Relaxed structures from a DFT study of Mg on Si's site next to a vacancy of N in Si3N4 (P63/m)

They can include metastable forms and reference structures, such as a clean host or a free molecule. Learned potentials proposed many of the starting structures, and made any amorphous part.

A periodic cell (MgN95Si71, charge -1), relaxed in DD-r2SCAN (24.8% exact exchange):
167
Lattice="0 -13.1054 0 11.3496 -6.5527 0 -3.7832 6.5527 11.5686" pbc="T T T"
N 8.578 -15.265 0.728
Si 5.369 -14.608 0.729
Si 9.979 -14.264 0.733
N 5.215 -12.887 0.731
N 1.363 -11.152 0.722
N 8.941 -11.148 0.73
Si -0.219 -10.464 0.734
Si 7.367 -10.431 0.725
N -0.006 -8.753 0.729
N 4.795 -8.723 0.712
Si 1.583 -8.079 0.725
Si 9.145 -8.064 0.718
Si 6.173 -7.665 0.698
N 1.41 -6.356 0.721
N 8.998 -6.353 0.712
N 5.157 -4.52 0.695
Si 3.578 -3.87 0.716
N 1.003 -2.162 0.722
N 3.776 -2.16 0.724
Si 2.398 -1.141 0.724
N 7.563 -8.727 0.756
N 6.235 -6.653 1.986
N 3.786 -10.938 2.134
Si 5.991 -5.03 2.139
N 10.327 -17.533 2.181
Si 7.781 -15.754 2.179
N 6.202 -15.052 2.173
N 2.368 -13.312 2.169
N 9.966 -13.317 2.175
Si 5.176 -11.933 2.176
Si 2.209 -11.592 2.165
Si 9.784 -11.606 2.166
N 6.585 -10.904 2.186
Si 4.007 -9.214 2.191
N 9.965 -8.555 2.162
N 2.405 -8.532 2.161
Si 1.397 -5.414 2.17
Si 8.901 -5.434 2.172
N 0.016 -4.382 2.167
N 2.78 -4.381 2.167
N 7.58 -4.341 2.181
Si 0.211 -2.676 2.167
N 8.583 -15.243 3.62
Si 5.369 -14.607 3.617
Si 9.991 -14.259 3.622
N 5.205 -12.886 3.616
N 8.963 -11.165 3.619
N 1.377 -11.144 3.612
Si -0.212 -10.464 3.615
Si 7.422 -10.386 3.617
N 0.002 -8.752 3.618
N 4.762 -8.815 3.616
Si 9.105 -8.185 3.614
Si 1.597 -8.085 3.617
Mg 6.337 -7.678 3.616
N 1.419 -6.359 3.617
N 8.89 -6.437 3.615
N 5.171 -4.583 3.616
Si 3.6 -3.896 3.616
N 1.006 -2.17 3.612
N 3.785 -2.178 3.614
Si 2.405 -1.153 3.61
N 6.585 -10.905 5.047
Si 4.007 -9.214 5.042
N 2.367 -0.207 5.049
N -1.022 2.126 5.048
Si 5.176 -11.933 5.055
Si 2.208 -11.593 5.059
N 3.786 -10.938 5.095
N 2.405 -8.531 5.073
N -1.383 -6.764 5.071
Si 1.397 -5.414 5.063
Si 8.901 -5.433 5.058
Si -1.566 -5.053 5.072
Si 5.992 -5.029 5.094
N 0.016 -4.382 5.062
N 2.78 -4.382 5.065
N 7.581 -4.34 5.056
Si 0.21 -2.676 5.057
Si 7.782 -2.647 5.06
N -1.385 -2.002 5.064
N 6.202 -1.947 5.061
N 6.235 -6.653 5.244
N 8.578 -15.261 6.512
N 5.216 -12.887 6.5
N 1.363 -11.15 6.501
N 8.939 -11.15 6.509
Si -0.218 -10.462 6.495
Si 7.365 -10.432 6.509
N -0.005 -8.751 6.509
N 4.795 -8.724 6.521
N 7.562 -8.727 6.472
Si 1.584 -8.078 6.509
Si 9.144 -8.064 6.509
Si -1.369 -7.709 6.515
Si 6.172 -7.665 6.532
N 1.408 -6.355 6.512
N 8.998 -6.352 6.518
N 5.159 -4.519 6.539
Si 3.578 -3.871 6.515
N 1.002 -2.165 6.501
N 3.776 -2.162 6.504
Si 5.369 -1.503 6.504
Si 2.396 -1.142 6.492
Si 5.162 -11.95 7.949
N -0.001 -4.375 7.947
Si 0.202 -2.668 7.949
N 2.371 -0.203 7.932
Si 2.197 1.515 7.947
N 3.782 -10.925 7.963
N 6.558 -10.933 7.952
Si 3.994 -9.215 7.954
N 2.41 -8.519 7.962
N -1.398 -6.76 7.958
N 6.149 -6.758 8.011
Si 1.379 -5.405 7.955
Si -1.583 -5.045 7.956
Si 5.978 -5.044 7.96
N 2.766 -4.379 7.957
N 7.568 -4.373 7.957
Si 7.772 -2.664 7.951
N -1.378 -1.972 7.953
N 6.199 -1.954 7.953
Si -2.406 1.148 7.955
N -1.016 2.169 7.953
Si 7.356 -10.442 9.402
N -0.001 -8.732 9.404
N 4.792 -8.73 9.414
N 7.563 -8.736 9.4
Si 1.585 -8.063 9.405
Si -1.377 -7.703 9.403
Si 6.181 -7.707 9.425
N 1.408 -6.345 9.404
N -2.417 -4.594 9.399
N 5.152 -4.587 9.413
Si 3.577 -3.888 9.402
N 1.006 -2.174 9.387
N 3.78 -2.18 9.396
Si -2.203 -1.514 9.401
Si 5.364 -1.509 9.395
Si 2.397 -1.151 9.372
N -2.372 0.204 9.402
N 5.192 0.207 9.393
N 1.367 1.969 9.388
Si -0.208 2.665 9.395
N -2.774 4.387 9.4
Si 5.157 -11.958 10.843
N 6.551 -10.941 10.845
N -1.409 -6.755 10.845
Si -1.584 -5.037 10.846
N 0 -4.372 10.833
N 7.568 -4.373 10.849
Si 0.211 -2.661 10.848
Si 7.77 -2.665 10.843
N -1.375 -1.971 10.841
N 6.192 -1.968 10.841
N 2.364 -0.205 10.788
Si -2.403 1.147 10.848
Si 2.193 1.509 10.841
N -1.018 2.177 10.843
N 3.782 -10.928 10.852
Si 3.987 -9.221 10.856
N 2.415 -8.506 10.851
N 6.168 -6.761 10.867
Si 1.38 -5.397 10.85
Si 5.984 -5.046 10.851
N 2.775 -4.378 10.851

A periodic cell (MgN95Si71, charge -2, net moment 1 μB), relaxed in DD-r2SCAN (24.8% exact exchange):
167
Lattice="0 -13.1054 0 11.3496 -6.5527 0 -3.7832 6.5527 11.5686" pbc="T T T"
N 8.53 -15.367 0.723
Si 5.386 -14.625 0.722
Mg 10.268 -14.394 0.722
N 5.198 -12.904 0.722
N 1.369 -11.177 0.724
N 8.963 -11.137 0.724
Si 7.388 -10.464 0.724
Si -0.228 -10.407 0.723
N 4.804 -8.736 0.721
N 7.566 -8.747 0.723
Si 1.54 -8.054 0.722
Si 9.144 -8.065 0.725
Si 6.19 -7.714 0.72
N 8.93 -6.358 0.724
N 1.519 -6.281 0.724
N 5.147 -4.599 0.722
Si 3.575 -3.883 0.723
N 3.792 -2.177 0.725
N 1.013 -2.126 0.727
Si 2.424 -1.14 0.728
Si 7.788 -15.776 2.142
N 10.352 -17.579 2.19
N 6.187 -15.08 2.181
N 2.403 -13.311 2.18
Si 5.169 -11.958 2.167
Si 2.202 -11.594 2.164
Si 9.791 -11.611 2.187
N 3.792 -10.928 2.168
N 6.566 -10.947 2.171
Si 3.991 -9.219 2.164
N 2.431 -8.514 2.169
N 9.982 -8.494 2.174
N 6.145 -6.768 2.163
Si 1.379 -5.379 2.168
Si 8.927 -5.419 2.177
Si 5.98 -5.047 2.171
N 7.553 -4.395 2.209
N 0.018 -4.33 2.173
N 2.774 -4.347 2.181
Si 0.212 -2.64 2.169
N 10.035 -13.235 2.312
N 8.579 -15.284 3.622
Si 5.374 -14.618 3.616
Si 9.964 -14.229 3.614
N 5.192 -12.9 3.617
N 1.375 -11.149 3.617
N 8.947 -11.094 3.635
Si -0.213 -10.459 3.602
Si 7.366 -10.444 3.618
N -0.005 -8.749 3.572
N 4.799 -8.731 3.614
N 7.558 -8.736 3.615
Si 1.577 -8.062 3.591
Si 9.144 -8.072 3.622
Si 6.184 -7.706 3.607
N 8.944 -6.364 3.632
N 1.441 -6.339 3.616
N 5.145 -4.599 3.62
Si 3.578 -3.881 3.622
N 3.787 -2.176 3.638
N 1.01 -2.145 3.624
Si 2.414 -1.145 3.623
N 6.154 -6.763 5.048
Si 5.161 -11.956 5.06
Si 2.2 -11.594 5.06
N 3.783 -10.926 5.057
N 6.556 -10.943 5.064
Si 3.983 -9.218 5.054
N 2.405 -8.518 5.051
N -1.411 -6.765 5.102
Si 1.382 -5.405 5.057
Si 8.938 -5.409 5.065
Si -1.582 -5.051 5.059
Si 5.982 -5.045 5.061
N 0.005 -4.373 5.065
N 2.769 -4.374 5.068
N 7.564 -4.375 5.078
Si 0.207 -2.665 5.061
Si 7.781 -2.665 5.057
N -1.37 -1.962 5.069
N 6.199 -1.963 5.067
N 2.385 -0.204 5.071
N -1.011 2.155 5.061
N 8.578 -15.282 6.517
N 5.185 -12.902 6.504
N 1.367 -11.147 6.505
N 8.94 -11.144 6.513
Si 7.362 -10.45 6.51
Si -0.211 -10.445 6.501
N -0.001 -8.739 6.498
N 4.79 -8.729 6.496
N 7.563 -8.741 6.507
Si 1.583 -8.067 6.498
Si 9.146 -8.068 6.516
Si -1.381 -7.707 6.52
Si 6.182 -7.71 6.491
N 8.973 -6.351 6.513
N 1.412 -6.348 6.506
N 5.153 -4.591 6.505
Si 3.579 -3.891 6.512
N 1.008 -2.164 6.51
N 3.783 -2.182 6.517
Si 5.37 -1.513 6.509
Si 2.406 -1.151 6.512
N 3.781 -10.926 7.936
N 2.413 -8.517 7.943
N 6.153 -6.768 7.91
N -1.014 2.174 7.947
Si 5.155 -11.959 7.953
N 6.558 -10.952 7.952
Si 3.996 -9.215 7.957
N -1.397 -6.758 7.961
Si 1.379 -5.403 7.952
Si 5.982 -5.054 7.958
Si -1.581 -5.043 7.957
N 0.003 -4.371 7.95
N 2.771 -4.386 7.954
N 7.569 -4.377 7.96
Si 0.201 -2.662 7.956
Si 7.774 -2.67 7.961
N -1.377 -1.965 7.961
N 6.199 -1.961 7.953
N 2.372 -0.206 7.954
Si -2.403 1.146 7.961
Si 2.199 1.512 7.952
Si 7.355 -10.46 9.411
N 0.003 -8.73 9.381
N 4.795 -8.731 9.391
N 7.562 -8.749 9.439
Si 1.59 -8.066 9.395
Si -1.37 -7.699 9.403
Si 6.181 -7.678 9.398
N 1.411 -6.347 9.395
N -2.406 -4.596 9.4
N 5.163 -4.542 9.382
Si 3.583 -3.89 9.4
N 1.016 -2.175 9.395
N 3.775 -2.181 9.401
Si -2.206 -1.51 9.423
Si 5.362 -1.518 9.399
Si 2.403 -1.151 9.4
N -2.342 0.212 9.402
N 5.16 0.19 9.385
N 1.361 1.954 9.393
Si -0.207 2.671 9.393
N -2.772 4.404 9.4
N 6.251 -6.683 10.7
Si 5.144 -11.971 10.84
N 6.569 -11.026 10.824
N 3.77 -10.947 10.806
N 2.403 -8.528 10.832
N -1.381 -6.758 10.845
Si 1.386 -5.406 10.846
Si 6.007 -5.06 10.829
N 0.009 -4.375 10.842
N 2.782 -4.394 10.845
N 7.583 -4.331 10.849
Si 0.208 -2.666 10.846
N -1.352 -1.961 10.844
N 6.199 -1.941 10.847
N 2.362 -0.215 10.845
Si -2.405 1.173 10.849
Si 2.196 1.506 10.842
N -1.009 2.204 10.834
Si 4.004 -9.222 10.871
Si -1.581 -5.042 10.853
Si 7.779 -2.641 10.853

A periodic cell (MgN95Si71, charge +1), relaxed in r2SCAN:
167
Lattice="0 -13.173 0 11.4081 -6.5865 0 -3.8027 6.5865 11.6245" pbc="T T T"
N 8.624 -15.333 0.727
Si 5.393 -14.707 0.715
Si 10.034 -14.336 0.722
N 5.179 -12.987 0.704
N 1.356 -11.213 0.717
N 9.005 -11.194 0.736
Si -0.217 -10.496 0.715
Si 7.416 -10.503 0.729
N 0.002 -8.784 0.715
N 4.835 -8.786 0.728
Si 1.598 -8.116 0.722
Si 9.187 -8.085 0.73
Si 6.211 -7.708 0.719
N 1.424 -6.387 0.725
N 9.044 -6.369 0.724
N 5.181 -4.549 0.702
Si 3.593 -3.898 0.718
N 1.045 -2.19 0.709
N 3.798 -2.186 0.731
Si 2.433 -1.146 0.715
N 7.609 -8.79 0.856
N 6.302 -6.672 2.002
Si 5.089 -12.056 2.142
Si 9.864 -11.68 2.147
N 3.764 -11.001 2.14
Si 8.952 -5.377 2.139
Si 6.022 -5.041 2.147
Si 0.286 -2.727 2.144
N 10.382 -17.575 2.175
Si 7.822 -15.804 2.185
N 6.232 -15.115 2.18
N 2.382 -13.382 2.178
N 10.02 -13.385 2.179
Si 2.179 -11.656 2.171
N 6.59 -11.116 2.153
Si 4.017 -9.274 2.199
N 2.421 -8.574 2.169
N 10.113 -8.528 2.164
Si 1.423 -5.458 2.18
N 0.026 -4.412 2.191
N 2.786 -4.394 2.182
N 7.61 -4.332 2.198
N 8.622 -15.291 3.636
Si 5.394 -14.705 3.634
Si 10.053 -14.327 3.637
N 5.232 -12.959 3.633
N 8.994 -11.259 3.634
N 1.348 -11.222 3.632
Si 7.333 -11.23 3.633
Si -0.222 -10.49 3.632
N 4.795 -8.912 3.633
N 0.009 -8.783 3.633
Si 1.613 -8.126 3.633
Si 9.87 -7.788 3.633
Mg 6.25 -7.662 3.634
N 1.435 -6.396 3.633
N 9.05 -6.348 3.634
N 5.196 -4.607 3.635
Si 3.618 -3.921 3.635
N 3.798 -2.192 3.635
N 0.987 -2.142 3.631
Si 2.431 -1.145 3.63
Si 5.089 -12.057 5.123
Si 2.179 -11.657 5.093
N 6.589 -11.116 5.112
N 3.765 -11.001 5.124
Si 4.018 -9.274 5.068
N 2.423 -8.574 5.095
N -1.388 -6.798 5.096
Si 1.422 -5.458 5.086
Si 8.952 -5.377 5.129
Si -1.545 -5.093 5.122
Si 6.022 -5.041 5.122
N 0.025 -4.412 5.071
N 2.786 -4.395 5.088
N 7.611 -4.331 5.076
Si 0.285 -2.727 5.118
Si 7.822 -2.63 5.086
N -1.295 -1.941 5.102
N 6.231 -1.943 5.09
N 2.383 -0.21 5.081
N -1.026 2.185 5.089
N 6.301 -6.671 5.265
N 7.609 -8.79 6.408
N 8.622 -15.327 6.546
N 1.356 -11.214 6.546
N 9.003 -11.193 6.532
Si -0.215 -10.495 6.548
Si 7.415 -10.502 6.536
N 0.003 -8.782 6.547
N 4.837 -8.788 6.539
Si 1.6 -8.116 6.542
Si 9.186 -8.084 6.536
Si 6.21 -7.708 6.547
N 1.423 -6.387 6.541
N 9.043 -6.368 6.545
N 3.797 -2.188 6.541
Si 2.431 -1.148 6.542
N 5.182 -12.989 6.561
Si -1.372 -7.747 6.555
N 5.182 -4.548 6.569
Si 3.593 -3.9 6.554
N 1.044 -2.193 6.553
Si 5.391 -1.536 6.554
Si 5.181 -12.019 8
N 3.803 -10.982 8.003
N 6.597 -11.001 7.975
Si 4.021 -9.264 7.99
N 2.434 -8.562 7.994
N -1.404 -6.789 7.997
N 6.192 -6.801 8.033
Si 1.389 -5.434 7.992
Si -1.584 -5.07 8.002
Si 6.012 -5.076 7.995
N 0.002 -4.395 7.979
N 2.783 -4.406 8.001
N 7.608 -4.395 7.992
Si 0.208 -2.681 7.999
Si 7.815 -2.678 7.992
N -1.384 -1.976 7.975
N 6.232 -1.972 8.003
N 2.389 -0.205 7.983
Si -2.416 1.16 8.007
Si 2.209 1.52 7.996
N -1.025 2.19 8
Si 7.396 -10.497 9.437
N 7.607 -8.783 9.418
Si 1.598 -8.107 9.443
Si -1.38 -7.742 9.448
N 1.416 -6.38 9.441
N -2.428 -4.613 9.441
N 1.014 -2.184 9.44
Si -2.209 -1.522 9.442
Si 2.413 -1.159 9.43
N -2.383 0.202 9.449
N 5.224 0.203 9.447
N 1.375 1.972 9.442
Si -0.205 2.679 9.448
N -2.788 4.415 9.444
N 0.002 -8.777 9.45
N 4.825 -8.778 9.454
Si 6.217 -7.748 9.46
N 5.182 -4.615 9.454
Si 3.598 -3.915 9.452
N 3.802 -2.198 9.468
Si 5.394 -1.521 9.452
Si 5.187 -12.013 10.889
N 3.803 -10.985 10.911
N 6.582 -10.987 10.886
Si 4.013 -9.269 10.901
N 2.434 -8.554 10.895
N -1.416 -6.787 10.895
N 6.204 -6.793 10.909
Si 1.379 -5.432 10.888
Si -1.593 -5.063 10.894
Si 6.023 -5.073 10.89
N 0 -4.393 10.886
N 2.794 -4.414 10.914
N 7.611 -4.394 10.905
Si 0.216 -2.675 10.904
Si 7.815 -2.679 10.888
N -1.375 -1.979 10.891
N 6.222 -1.976 10.916
N 2.389 -0.216 10.858
Si -2.411 1.153 10.899
Si 2.207 1.511 10.898
N -1.022 2.183 10.897

A periodic cell (MgN95Si71, charge -1), relaxed in r2SCAN:
167
Lattice="0 -13.173 0 11.4081 -6.5865 0 -3.8027 6.5865 11.6245" pbc="T T T"
N 8.622 -15.343 0.732
Si 5.397 -14.684 0.732
Si 10.03 -14.337 0.737
N 5.24 -12.954 0.734
N 1.369 -11.21 0.725
N 8.986 -11.206 0.733
Si -0.22 -10.517 0.736
Si 7.404 -10.486 0.729
N -0.006 -8.797 0.731
N 4.82 -8.767 0.716
Si 1.591 -8.12 0.729
Si 9.192 -8.105 0.722
Si 6.204 -7.704 0.703
N 1.417 -6.389 0.725
N 9.045 -6.385 0.716
N 5.183 -4.545 0.698
Si 3.596 -3.891 0.72
N 1.009 -2.173 0.725
N 3.796 -2.172 0.728
Si 2.411 -1.147 0.728
N 7.602 -8.773 0.762
N 6.269 -6.69 2
N 3.805 -10.993 2.144
Si 6.022 -5.059 2.15
N 10.381 -17.621 2.191
Si 7.821 -15.835 2.189
N 6.234 -15.129 2.184
N 2.379 -13.381 2.18
N 10.017 -13.385 2.186
Si 5.199 -11.996 2.186
Si 2.219 -11.652 2.176
Si 9.834 -11.666 2.176
N 6.618 -10.967 2.195
Si 4.027 -9.26 2.202
N 2.418 -8.575 2.171
N 10.02 -8.595 2.172
Si 8.948 -5.458 2.181
Si 1.404 -5.441 2.181
N 0.016 -4.404 2.178
N 2.794 -4.404 2.177
N 7.618 -4.363 2.191
Si 0.213 -2.689 2.177
N 8.627 -15.321 3.637
Si 5.397 -14.683 3.634
Si 10.042 -14.332 3.64
N 5.23 -12.954 3.633
N 1.382 -11.201 3.63
N 9.007 -11.225 3.636
Si -0.213 -10.516 3.632
Si 7.456 -10.443 3.634
N 4.786 -8.856 3.634
N 0.002 -8.796 3.636
Si 9.156 -8.221 3.631
Si 1.605 -8.125 3.634
Mg 6.382 -7.729 3.633
N 8.945 -6.464 3.633
N 1.426 -6.391 3.634
N 5.197 -4.608 3.634
Si 3.619 -3.918 3.633
N 1.012 -2.181 3.629
N 3.804 -2.191 3.632
Si 2.418 -1.159 3.627
Si 5.199 -11.997 5.08
Si 2.219 -11.652 5.084
N 3.804 -10.994 5.12
N 6.617 -10.968 5.074
Si 4.027 -9.261 5.065
N 2.418 -8.574 5.097
N -1.391 -6.798 5.096
Si 8.949 -5.458 5.084
Si 1.404 -5.441 5.087
Si -1.574 -5.079 5.097
Si 6.022 -5.058 5.118
N 0.015 -4.404 5.087
N 2.794 -4.405 5.09
N 7.619 -4.362 5.081
Si 0.213 -2.69 5.082
Si 7.822 -2.661 5.084
N -1.389 -2.009 5.09
N 6.234 -1.956 5.085
N 2.379 -0.208 5.073
N -1.028 2.14 5.074
N 6.269 -6.69 5.266
N 8.622 -15.339 6.544
N 5.241 -12.955 6.532
N 1.369 -11.208 6.533
N 8.985 -11.208 6.541
Si -0.219 -10.515 6.528
Si 7.403 -10.487 6.54
N -0.005 -8.795 6.541
N 7.601 -8.773 6.501
Si 1.592 -8.119 6.541
Si 9.191 -8.105 6.541
Si -1.376 -7.749 6.547
N 1.416 -6.388 6.544
N 9.045 -6.385 6.549
Si 3.597 -3.892 6.546
N 1.008 -2.176 6.532
N 3.795 -2.174 6.536
Si 5.396 -1.512 6.536
Si 2.409 -1.148 6.524
N 4.82 -8.768 6.551
Si 6.204 -7.704 6.562
N 5.185 -4.545 6.57
Si 5.188 -12.012 7.988
N 3.801 -10.981 8.002
N 6.592 -10.99 7.991
Si 4.015 -9.261 7.992
N 2.424 -8.562 8
N -1.406 -6.794 7.997
N 6.181 -6.793 8.049
Si 1.386 -5.433 7.993
Si -1.592 -5.071 7.995
Si 6.009 -5.07 7.998
N -0.001 -4.398 7.985
N 2.781 -4.402 7.996
N 7.607 -4.395 7.996
Si 0.203 -2.681 7.987
Si 7.812 -2.678 7.99
N -1.384 -1.981 7.991
N 6.231 -1.964 7.991
N 2.383 -0.204 7.97
Si -2.418 1.154 7.994
Si 2.208 1.522 7.985
N -1.022 2.18 7.991
Si 7.394 -10.496 9.447
N -0.001 -8.777 9.449
N 7.602 -8.781 9.444
Si 1.594 -8.105 9.45
Si -1.384 -7.743 9.449
N 1.416 -6.378 9.45
N -2.43 -4.618 9.444
Si 3.595 -3.908 9.448
N 1.012 -2.184 9.432
N 3.799 -2.191 9.442
Si -2.214 -1.521 9.446
Si 5.392 -1.517 9.441
Si 2.409 -1.156 9.418
N -2.384 0.204 9.448
N 5.219 0.208 9.439
N 1.373 1.979 9.434
Si -0.209 2.679 9.441
N -2.788 4.411 9.445
N 4.817 -8.774 9.459
Si 6.212 -7.746 9.47
N 5.178 -4.611 9.459
N 2.376 -0.206 10.84
Si 5.184 -12.02 10.896
N 3.801 -10.985 10.905
N 6.585 -10.997 10.897
Si 4.008 -9.268 10.908
N 2.428 -8.55 10.903
N -1.417 -6.789 10.898
N 6.199 -6.795 10.919
Si 1.387 -5.425 10.903
Si -1.592 -5.063 10.899
Si 6.015 -5.072 10.903
N 0 -4.394 10.886
N 2.789 -4.402 10.903
N 7.607 -4.395 10.901
Si 0.212 -2.674 10.901
Si 7.81 -2.679 10.895
N -1.382 -1.981 10.894
N 6.224 -1.977 10.894
Si -2.416 1.153 10.9
Si 2.204 1.517 10.893
N -1.023 2.187 10.895

A periodic cell (MgN95Si71, charge -2, net moment 1 μB), relaxed in r2SCAN:
167
Lattice="0 -13.173 0 11.4081 -6.5865 0 -3.8027 6.5865 11.6245" pbc="T T T"
N 8.575 -15.443 0.726
Si 5.414 -14.7 0.725
Mg 10.323 -14.47 0.726
N 5.226 -12.97 0.725
N 1.375 -11.234 0.728
N 9.008 -11.196 0.727
Si -0.231 -10.457 0.727
Si 7.427 -10.518 0.727
N 4.829 -8.78 0.724
N 7.605 -8.792 0.727
Si 1.546 -8.098 0.726
Si 9.191 -8.106 0.729
Si 6.222 -7.754 0.723
N 8.977 -6.391 0.727
N 1.526 -6.315 0.728
N 5.173 -4.623 0.725
Si 3.593 -3.904 0.727
N 3.812 -2.188 0.728
N 1.018 -2.136 0.731
Si 2.436 -1.146 0.731
N 10.405 -17.671 2.201
Si 7.828 -15.856 2.152
N 6.219 -15.158 2.191
N 2.414 -13.379 2.191
Si 5.196 -12.02 2.177
Si 2.213 -11.654 2.175
Si 9.841 -11.673 2.198
N 3.811 -10.985 2.179
N 6.6 -11.005 2.181
Si 4.012 -9.266 2.174
N 2.445 -8.557 2.18
N 10.034 -8.538 2.184
N 6.176 -6.803 2.173
Si 1.386 -5.406 2.178
Si 8.973 -5.447 2.188
Si 6.011 -5.073 2.181
N 0.017 -4.353 2.183
N 2.788 -4.371 2.192
N 7.592 -4.417 2.219
Si 0.213 -2.653 2.18
N 10.087 -13.304 2.322
N 8.623 -15.362 3.639
Si 5.402 -14.693 3.634
Si 10.015 -14.302 3.632
N 5.22 -12.967 3.634
N 1.382 -11.207 3.635
Si -0.214 -10.513 3.62
Si 7.404 -10.498 3.636
N -0.005 -8.793 3.587
N 4.824 -8.776 3.632
N 7.597 -8.781 3.632
Si 1.586 -8.103 3.608
Si 9.191 -8.113 3.64
Si 6.216 -7.746 3.624
N 1.449 -6.372 3.633
N 8.991 -6.397 3.65
N 5.171 -4.623 3.637
Si 3.596 -3.901 3.639
N 1.015 -2.155 3.641
Si 2.427 -1.151 3.64
N 8.993 -11.152 3.652
N 3.807 -2.187 3.655
Si 5.187 -12.018 5.084
Si 2.211 -11.653 5.084
N 3.803 -10.982 5.082
N 6.589 -11 5.089
Si 4.004 -9.265 5.078
N 2.418 -8.562 5.075
N -1.419 -6.8 5.127
N 6.186 -6.797 5.072
Si 1.39 -5.433 5.081
Si 8.984 -5.437 5.089
Si -1.591 -5.077 5.084
Si 6.013 -5.071 5.085
N 0.005 -4.395 5.089
N 2.783 -4.397 5.093
N 7.604 -4.397 5.103
Si 0.208 -2.678 5.086
Si 7.822 -2.678 5.081
N -1.376 -1.972 5.094
N 6.232 -1.973 5.092
N 2.396 -0.204 5.095
N -1.016 2.166 5.086
N 8.622 -15.36 6.549
N 5.212 -12.969 6.535
N 1.374 -11.204 6.537
N 8.985 -11.201 6.545
Si -0.212 -10.499 6.532
Si 7.399 -10.504 6.542
N -0.001 -8.784 6.529
N 4.814 -8.774 6.527
N 7.602 -8.786 6.54
Si 1.591 -8.108 6.53
Si 9.194 -8.109 6.547
Si 6.213 -7.749 6.522
N 1.42 -6.381 6.537
N 9.02 -6.384 6.545
N 5.179 -4.615 6.536
Si 3.598 -3.911 6.543
N 1.014 -2.175 6.541
N 3.803 -2.193 6.548
Si 5.397 -1.521 6.54
Si 2.419 -1.157 6.543
Si -1.389 -7.747 6.552
N 6.185 -6.802 7.948
Si 5.182 -12.021 7.991
N 3.8 -10.982 7.975
N 6.591 -11.009 7.99
Si 4.016 -9.262 7.996
N 2.426 -8.561 7.982
N -1.405 -6.792 8
Si 1.386 -5.431 7.99
Si -1.59 -5.069 7.995
Si 6.013 -5.08 7.996
N 0.003 -4.394 7.989
N 2.785 -4.409 7.992
N 7.608 -4.399 7.998
Si 0.203 -2.676 7.995
Si 7.814 -2.683 7.999
N -1.383 -1.975 8
N 6.232 -1.971 7.992
N 2.384 -0.207 7.993
Si -2.415 1.151 7.999
Si 2.21 1.52 7.99
N -1.019 2.185 7.986
N 0.003 -8.775 9.426
N 4.819 -8.775 9.437
Si 1.598 -8.107 9.441
Si -1.377 -7.739 9.449
Si 6.212 -7.716 9.444
N 1.419 -6.38 9.44
N -2.419 -4.62 9.446
N 5.188 -4.567 9.427
Si 3.602 -3.91 9.445
N 1.022 -2.186 9.44
N 3.795 -2.193 9.447
Si 5.389 -1.526 9.444
Si 2.415 -1.157 9.446
N -2.353 0.213 9.447
N 5.187 0.19 9.43
N 1.367 1.964 9.438
Si -0.208 2.685 9.438
N -2.787 4.427 9.445
Si 7.393 -10.514 9.457
N 7.6 -8.794 9.487
Si -2.217 -1.517 9.469
N 6.284 -6.718 10.753
Si 5.17 -12.032 10.892
N 6.603 -11.084 10.876
N 3.789 -11.003 10.859
Si 4.025 -9.269 10.925
N 2.416 -8.571 10.884
N -1.388 -6.792 10.898
Si 1.394 -5.434 10.898
Si -1.589 -5.068 10.906
Si 6.038 -5.087 10.881
N 0.009 -4.398 10.895
N 2.797 -4.417 10.898
N 7.622 -4.354 10.901
Si 0.21 -2.68 10.899
Si 7.819 -2.655 10.905
N -1.357 -1.971 10.897
N 6.232 -1.951 10.899
N 2.373 -0.216 10.898
Si -2.417 1.179 10.902
Si 2.208 1.514 10.894
N -1.015 2.215 10.887
